Relaxed crystal structures

MgNb2O4 (Pnnm), relaxed in r2SCAN+rVV10:
{"group": "Pnnm", "cell": {"a": 10.556, "b": 5.022, "c": 2.918}, "sites": [["Mg", "2a", 0, 0, 0], ["Nb", "4g", 0.2428, 0.3534, 0], ["O", "4g", 0.1321, 0.7014, 0], ["O", "4g", 0.3805, 0.6666, 0]]}

NbON (Pca21), relaxed in r2SCAN+rVV10:
{"group": "Pca2_1", "cell": {"a": 5.143, "b": 4.869, "c": 4.984}, "sites": [["Nb", "4a", 0.0257, 0.2826, 0.25], ["O", "4a", 0.3756, 0.065, 0.1319], ["N", "4a", 0.2283, 0.5364, 0.0044]]}

NbON (Pbca), relaxed in r2SCAN+rVV10:
{"group": "Pbca", "cell": {"a": 9.811, "b": 5.03, "c": 5.154}, "sites": [["Nb", "8c", 0.1468, 0.0463, 0.1657], ["O", "8c", 0.0321, 0.3311, 0.3302], ["N", "8c", 0.2198, 0.7559, 0.4155]]}

Li2TaNbO4 (Pmma), relaxed in r2SCAN+rVV10:
{"group": "Pmma", "cell": {"a": 10.766, "b": 2.873, "c": 4.978}, "sites": [["Li", "2a", 0, 0, 0], ["Li", "2d", 0, 0.5, 0.5], ["Nb", "2e", 0.25, 0, -0.001], ["Ta", "2f", 0.25, 0.5, 0.5022], ["O", "4i", 0.1256, 0, 0.3378], ["O", "4j", 0.1249, 0.5, 0.8298]]}
